Relaxed surfaces of Zn3Ni2Si (Fd-3m)

Miller indices refer to the conventional cell with roughly a = 10.7 Å. A slab's termination, or an adsorbate's site, needn't be the most stable one. Unless it was free, the lattice is the bulk crystal's, which may come from another functional.

A (100) slab (16 Ni, 8 Si and 24 Zn atoms), relaxed in r2SCAN with the first 19 atoms held:
48
Lattice="7.4893 0 0 0 7.4893 0 0 0 23.9073" pbc="T T F"
Zn 1.872 0 10.302
Ni 1.872 2.452 10.552
Ni 1.872 5.038 10.552
Si 0 3.745 10.962
Si 3.745 3.745 10.962
Ni 5.617 2.452 11.372
Ni 5.617 5.038 11.372
Zn 5.617 0 11.622
Zn 0.47 1.403 12.286
Zn 3.275 1.403 12.286
Zn 0.47 6.087 12.286
Zn 3.275 6.087 12.286
Zn 1.872 3.745 12.95
Ni 4.324 3.745 13.2
Ni 6.91 3.745 13.2
Si 5.617 1.872 13.61
Si 5.617 5.617 13.61
Ni 4.324 0 14.019
Ni 6.91 0 14.019
Zn 4.321 2.189 7.234
Zn 6.913 2.189 7.234
Zn 4.321 5.301 7.234
Zn 6.913 5.301 7.234
Zn 5.617 0 7.374
Ni 0.591 0 7.918
Ni 3.154 0 7.918
Si 1.872 1.863 8.189
Si 1.872 5.627 8.189
Ni 0.619 3.745 8.701
Ni 3.126 3.745 8.701
Zn 5.617 3.745 9.049
Zn 4.162 1.356 9.732
Zn 7.072 1.356 9.732
Zn 4.162 6.133 9.732
Zn 7.072 6.133 9.732
Zn 1.872 0 14.218
Zn 0.311 2.316 15.018
Zn 3.434 2.316 15.018
Zn 0.311 5.173 15.018
Zn 3.434 5.173 15.018
Zn 5.617 3.745 15.67
Ni 5.617 1.251 15.845
Ni 5.617 6.238 15.845
Si 3.748 0 16.34
Si 7.486 0 16.34
Ni 1.872 1.245 16.497
Zn 1.872 3.745 16.481
Ni 1.872 6.245 16.497

A (100) slab (16 Ni, 8 Si and 24 Zn atoms), relaxed in r2SCAN with the first 20 atoms held:
48
Lattice="7.4893 0 0 0 7.4893 0 0 0 24.5715" pbc="T T F"
Zn 5.617 3.745 10.302
Ni 5.617 1.293 10.552
Ni 5.617 6.196 10.552
Si 0 0 10.962
Si 3.745 0 10.962
Ni 1.872 1.293 11.372
Ni 1.872 6.196 11.372
Zn 1.872 3.745 11.622
Zn 4.214 2.342 12.286
Zn 7.02 2.342 12.286
Zn 4.214 5.147 12.286
Zn 7.02 5.147 12.286
Zn 5.617 0 12.95
Ni 0.579 0 13.2
Ni 3.165 0 13.2
Si 1.872 1.872 13.61
Si 1.872 5.617 13.61
Ni 0.579 3.745 14.019
Ni 3.165 3.745 14.019
Zn 5.617 3.745 14.269
Zn 3.188 1.58 7.355
Zn 3.188 5.909 7.355
Zn 1.843 3.745 7.826
Ni 4.305 3.745 7.926
Ni 6.859 3.745 8.01
Si 5.651 1.887 8.219
Si 5.651 5.603 8.219
Ni 4.405 0 8.702
Ni 6.878 0 8.732
Zn 1.869 0 8.986
Zn 0.494 2.227 9.509
Zn 0.494 5.263 9.509
Zn 3.356 2.389 9.79
Zn 3.356 5.1 9.79
Zn 6.974 1.485 14.766
Zn 6.974 6.005 14.766
Zn 4.115 1.405 15.044
Zn 4.115 6.084 15.044
Zn 1.945 0 15.698
Ni 1.899 2.505 15.854
Ni 1.899 4.984 15.854
Si 3.798 3.745 16.32
Si 0.067 3.745 16.465
Ni 5.685 2.489 16.562
Ni 5.685 5 16.562
Zn 5.605 0 16.687
Zn 0.308 1.277 17.255
Zn 0.308 6.213 17.255

A (111) slab (16 Ni, 8 Si and 24 Zn atoms), relaxed in r2SCAN with the first 20 atoms held:
48
Lattice="7.4893 0 0 -3.7447 6.486 0 0 0 25.8291" pbc="T T F"
Ni -1.872 5.405 10.867
Zn 4.214 0.271 11.195
Zn 7.02 0.271 11.195
Zn 5.617 2.701 11.195
Ni 0.579 2.497 11.34
Ni 3.165 2.497 11.34
Ni 1.872 4.736 11.34
Zn 1.872 0.539 12.724
Zn -0.47 4.595 12.724
Zn 4.214 4.595 12.724
Si 1.872 3.243 13.105
Zn -0.47 1.891 13.486
Zn 4.214 1.891 13.486
Zn 1.872 5.947 13.486
Ni 1.872 1.75 14.87
Ni 0.579 3.989 14.87
Ni 3.165 3.989 14.87
Zn -1.872 3.785 15.015
Zn -3.275 6.215 15.015
Zn -0.47 6.215 15.015
Si -1.872 5.405 6.966
Zn 1.872 1.445 7.523
Zn 0.315 4.142 7.523
Zn 3.429 4.142 7.523
Zn -0.544 1.848 8.804
Zn 4.288 1.848 8.804
Ni -1.872 3.909 8.77
Zn 1.872 6.033 8.804
Ni -3.168 6.153 8.77
Ni -0.577 6.153 8.77
Ni 1.872 3.243 9.177
Si 1.872 1.077 10.089
Si -0.003 4.326 10.089
Si 3.748 4.326 10.089
Ni 5.617 1.081 15.324
Si -0.018 2.152 16.108
Si 3.763 2.152 16.108
Si 1.872 5.426 16.108
Ni 1.872 3.243 16.959
Ni 4.35 0.35 17.437
Ni 6.884 0.35 17.437
Ni 5.617 2.544 17.437
Zn 1.872 0.435 17.472
Zn -0.559 4.647 17.472
Zn 4.304 4.647 17.472
Zn 0.303 2.337 18.613
Zn 3.441 2.337 18.613
Zn 1.872 5.055 18.613

A (311) slab (32 Ni, 16 Si and 48 Zn atoms), relaxed in r2SCAN with the first 33 atoms held:
96
Lattice="7.4893 0 0 -3.7447 12.4197 0 0 0 26.5523" pbc="T T F"
Ni 1.872 7.688 11.6
Zn 0.47 11.715 11.581
Zn 3.275 11.715 11.581
Si 1.872 2.823 11.78
Si 0 9.032 11.78
Si 3.745 9.032 11.78
Zn -0.47 6.35 11.979
Zn 4.214 6.35 11.979
Ni -1.872 10.377 11.961
Ni 1.872 10.027 12.702
Zn 1.872 0.281 12.78
Zn -0.47 1.833 12.777
Zn 4.214 1.833 12.777
Ni 0.579 4.342 12.949
Ni 3.165 4.342 12.949
Zn 5.617 4.235 13.175
Si 1.872 6.21 13.377
Zn -1.872 8.185 13.579
Ni 0.579 8.078 13.805
Ni 3.165 8.078 13.805
Zn -0.47 10.586 13.976
Zn 4.214 10.586 13.976
Zn 1.872 12.138 13.974
Ni 1.872 2.392 14.052
Ni 5.617 2.043 14.793
Zn -0.47 6.07 14.775
Zn 4.214 6.07 14.775
Si 0 3.387 14.974
Si 3.745 3.387 14.974
Si 1.872 9.597 14.974
Zn 0.47 0.704 15.173
Zn 3.275 0.704 15.173
Ni 1.872 4.731 15.154
Si 5.618 5.19 7.124
Zn 1.873 6.954 7.369
Ni -0.571 6.936 7.531
Ni 4.318 6.936 7.532
Zn 0.583 9.222 7.704
Zn 3.164 9.223 7.703
Ni 5.618 1.278 7.849
Zn -1.873 10.982 7.772
Zn 0.503 4.85 8.218
Zn 3.243 4.849 8.218
Ni 1.873 0.871 8.429
Si -1.871 8.5 8.432
Si 0.002 2.214 8.538
Si 3.743 2.213 8.537
Zn 0.471 11.904 8.579
Zn 3.274 11.903 8.578
Ni 5.617 3.596 8.675
Ni 1.873 3.214 9.408
Zn 5.618 5.874 9.655
Zn 0.414 7.421 9.688
Zn 3.331 7.421 9.688
Ni -0.592 9.966 9.765
Ni 4.336 9.966 9.765
Zn 1.872 9.95 10.003
Si -1.872 11.874 10.224
Zn 5.617 1.361 10.382
Ni 0.587 1.323 10.63
Ni 3.159 1.324 10.63
Zn -0.441 3.779 10.733
Zn 4.185 3.781 10.732
Zn 1.871 5.33 10.763
Ni -1.873 8.041 10.795
Ni 5.617 4.381 15.983
Zn 1.873 7.092 15.957
Zn -0.47 8.625 15.999
Zn 4.216 8.626 15.998
Ni 0.572 11.087 16.141
Ni 3.172 11.087 16.141
Zn -1.873 11.032 16.384
Si 5.617 0.534 16.531
Zn 1.872 2.44 16.78
Ni -0.586 2.449 16.999
Ni 4.33 2.448 17
Zn 0.401 4.997 17.045
Zn 3.343 4.996 17.044
Zn -1.873 6.529 17.244
Ni 1.872 9.209 17.293
Ni -1.873 8.765 18.047
Zn 0.461 0.47 18.158
Zn 3.282 0.47 18.159
Si -0.009 10.125 18.251
Si 3.753 10.125 18.251
Ni 1.871 11.503 18.314
Si 5.617 3.872 18.351
Zn 0.457 7.541 18.392
Zn 3.288 7.541 18.391
Ni -1.873 11.107 18.901
Zn 5.616 1.394 18.995
Zn 0.572 3.248 19.072
Zn 3.171 3.248 19.071
Ni -0.611 5.512 19.153
Ni 4.355 5.512 19.152
Zn 1.872 5.513 19.341

A (331) slab (40 Ni, 20 Si and 60 Zn atoms), relaxed in r2SCAN with the first 43 atoms held:
120
Lattice="7.4893 0 0 3.7447 16.3226 0 0 0 26.0424" pbc="T T F"
Zn 4.214 10.417 10.839
Zn 7.02 10.417 10.839
Zn 3.275 5.047 11.139
Zn 7.959 5.047 11.139
Zn 9.362 15.247 11.141
Ni 4.324 15.003 11.199
Ni 6.91 15.003 11.199
Zn 5.617 12.669 11.749
Ni 5.617 1.555 11.85
Ni 1.872 6.975 11.763
Si 5.617 3.866 11.9
Ni 1.872 0.757 12.038
Ni 5.617 6.177 11.951
Zn 9.362 11.385 12.052
Ni 3.165 9.051 12.602
Ni 8.069 9.051 12.602
Zn 3.275 2.685 12.661
Zn 7.959 2.685 12.661
Zn 5.617 8.808 12.659
Zn 3.275 13.638 12.962
Zn 7.959 13.638 12.962
Si 3.745 6.873 13.115
Si 7.489 6.873 13.115
Si 5.617 15.034 13.115
Zn 4.214 0.108 13.269
Zn 7.02 0.108 13.269
Ni 4.324 4.694 13.629
Ni 6.91 4.694 13.629
Zn 1.872 4.938 13.571
Zn 4.214 11.06 13.569
Zn 7.02 11.06 13.569
Zn 5.617 2.36 14.179
Ni 5.617 12.988 14.193
Ni 1.872 7.568 14.28
Si 9.362 9.879 14.33
Ni 9.362 12.191 14.381
Zn 1.872 1.076 14.481
Ni 5.617 6.77 14.468
Ni 4.324 15.065 15.032
Ni 6.91 15.065 15.032
Zn 4.214 8.699 15.091
Zn 7.02 8.699 15.091
Zn 9.362 14.821 15.089
Ni 1.872 6.009 7.128
Si 9.362 8.178 7.073
Ni 9.362 10.445 7.222
Ni 5.617 5.057 7.339
Zn 5.617 15.399 7.333
Zn 4.206 6.985 7.707
Zn 7.028 6.985 7.707
Zn 9.362 13.137 7.783
Ni 4.334 13.36 7.895
Ni 6.9 13.36 7.895
Si 5.617 3.006 8.112
Zn 0.466 1.665 8.233
Zn 3.279 1.665 8.233
Zn 3.295 4.389 8.241
Zn 7.939 4.389 8.241
Si 3.721 11.225 8.187
Si 7.513 11.225 8.187
Zn 8.063 15.414 8.449
Zn 10.66 15.414 8.449
Zn 5.617 9.177 8.672
Ni 3.199 9.038 8.752
Ni 8.035 9.038 8.752
Ni 5.617 1.032 9.234
Ni 5.617 11.748 9.342
Zn 1.872 6.688 9.37
Ni 1.872 0.123 9.551
Si 5.617 14.075 9.567
Zn 5.617 5.315 9.676
Ni 9.362 11.046 9.668
Ni 4.338 3.05 10.153
Ni 6.896 3.05 10.153
Zn 3.252 13.001 10.241
Zn 7.982 13.001 10.241
Zn 1.872 2.871 10.257
Zn 4.218 7.627 10.532
Zn 7.016 7.627 10.532
Si 3.771 0.841 10.67
Si 7.463 0.841 10.67
Si 9.362 9.001 10.67
Zn 3.27 3.334 15.394
Zn 7.964 3.334 15.394
Si 5.617 4.752 15.593
Si 3.72 12.9 15.566
Si 7.514 12.9 15.566
Zn 3.294 6.111 15.656
Zn 7.94 6.111 15.656
Zn 4.224 0.78 15.948
Zn 7.01 0.78 15.948
Zn 5.617 10.851 15.973
Ni 3.142 10.688 16.072
Ni 8.092 10.688 16.072
Zn 9.362 8.435 16.514
Ni 5.617 2.704 16.642
Ni 5.617 13.603 16.698
Si 5.617 15.98 16.667
Ni 1.872 1.96 16.828
Ni 9.362 12.705 16.989
Zn 5.617 6.958 17.167
Ni 4.286 4.703 17.438
Ni 6.948 4.703 17.438
Zn 1.872 4.445 17.759
Zn 8.034 14.629 17.777
Zn 10.689 14.629 17.777
Zn 4.226 9.202 17.854
Zn 7.008 9.202 17.854
Si 3.763 2.586 18.009
Si 7.471 2.586 18.009
Zn 4.229 12.007 17.987
Zn 7.005 12.007 17.987
Si 9.362 10.745 18.138
Ni 0.557 0.437 18.3
Ni 3.188 0.437 18.3
Zn 3.186 6.705 18.291
Zn 8.048 6.705 18.291
Zn 5.617 0.563 18.363
Ni 9.362 8.678 18.827
Zn 5.617 14.747 18.896

A (211) slab (40 Ni, 20 Si and 60 Zn atoms), relaxed in r2SCAN with the first 46 atoms held:
120
Lattice="7.4893 0 0 0 18.3451 0 0 0 24.7899" pbc="T T F"
Zn 4.214 4.205 10.504
Zn 7.02 4.205 10.504
Zn 4.214 17.964 10.504
Zn 7.02 17.964 10.504
Ni 4.324 10.465 10.568
Ni 6.91 10.465 10.568
Ni 1.872 16.58 10.645
Zn 1.872 5.734 10.772
Zn 1.872 10.32 10.772
Si 1.872 3.058 11.314
Ni 5.617 8.353 11.314
Si 5.617 12.23 11.314
Ni 5.617 16.107 11.314
Zn 1.872 0.381 11.856
Zn 1.872 14.14 11.856
Ni 1.872 7.88 11.983
Zn 4.214 1.91 12.124
Zn 7.02 1.91 12.124
Zn 4.214 6.496 12.124
Zn 7.02 6.496 12.124
Ni 4.324 13.995 12.06
Ni 6.91 13.995 12.06
Si 0 9.173 12.395
Si 3.745 9.173 12.395
Ni 0.579 4.35 12.73
Ni 3.165 4.35 12.73
Zn 0.47 11.849 12.666
Zn 3.275 11.849 12.666
Zn 0.47 16.435 12.666
Zn 3.275 16.435 12.666
Ni 5.617 10.465 12.807
Zn 5.617 4.205 12.934
Zn 5.617 17.964 12.934
Ni 1.872 2.238 13.476
Si 1.872 6.115 13.476
Ni 1.872 9.992 13.476
Si 5.617 15.288 13.476
Zn 5.617 8.025 14.018
Zn 5.617 12.611 14.018
Ni 5.617 1.765 14.145
Ni 0.579 7.88 14.222
Ni 3.165 7.88 14.222
Zn 0.47 0.381 14.286
Zn 3.275 0.381 14.286
Zn 0.47 14.14 14.286
Zn 3.275 14.14 14.286
Si 1.872 14.967 7.087
Ni 5.617 2.186 7.259
Zn 1.872 12.428 7.739
Zn 4.236 0.27 7.778
Zn 6.998 0.27 7.778
Ni 1.872 1.818 7.792
Zn 1.872 7.869 7.776
Ni 4.337 7.881 7.92
Ni 6.897 7.881 7.92
Zn 4.11 14.089 7.876
Zn 7.124 14.089 7.876
Si 3.762 3.095 8.015
Si 7.472 3.095 8.015
Zn 0.42 5.7 8.335
Zn 3.324 5.7 8.335
Zn 0.54 10.217 8.261
Zn 3.204 10.217 8.261
Zn 5.617 16.4 8.295
Ni 0.605 16.457 8.351
Ni 3.14 16.457 8.351
Ni 5.617 4.388 8.488
Zn 5.617 11.898 8.614
Si 5.617 9.348 8.978
Si 1.872 18.271 9.001
Ni 1.872 3.876 9.13
Ni 1.872 14.432 9.344
Zn 5.617 6.521 9.593
Zn 5.617 1.906 9.738
Ni 5.617 14.036 9.837
Ni 0.593 1.75 9.914
Ni 3.151 1.75 9.914
Zn 0.463 12.582 10.031
Zn 3.281 12.582 10.031
Zn 0.41 8.049 10.056
Zn 3.334 8.049 10.056
Si 3.772 15.344 10.232
Si 7.462 15.344 10.232
Si 3.757 3.042 14.549
Si 7.477 3.042 14.549
Zn 4.233 5.745 14.739
Zn 7.001 5.745 14.739
Zn 4.169 10.299 14.748
Zn 7.065 10.299 14.748
Ni 1.872 4.311 14.9
Ni 4.354 16.609 14.864
Ni 6.88 16.609 14.864
Zn 1.872 11.852 15.034
Zn 1.872 16.44 15.035
Ni 5.617 3.886 15.708
Ni 5.617 14.462 15.68
Si 5.617 0.078 15.829
Si 1.872 9.015 15.809
Zn 1.872 6.44 16.167
Ni 4.318 1.865 16.339
Ni 6.916 1.865 16.339
Ni 1.872 13.966 16.358
Zn 1.872 1.953 16.522
Zn 4.282 8.119 16.515
Zn 6.952 8.119 16.515
Zn 4.223 12.655 16.573
Zn 7.011 12.655 16.573
Si 0.012 15.313 16.737
Si 3.733 15.313 16.737
Zn 0.325 4.257 16.85
Zn 3.419 4.257 16.85
Ni 0.574 10.447 16.919
Ni 3.17 10.447 16.919
Zn 5.617 5.944 16.982
Zn 5.617 10.454 17.046
Ni 5.617 16.554 17.027
Zn 0.491 18.079 17.011
Zn 3.254 18.079 17.011
Ni 1.872 16.168 17.533
Si 1.872 12.111 17.613
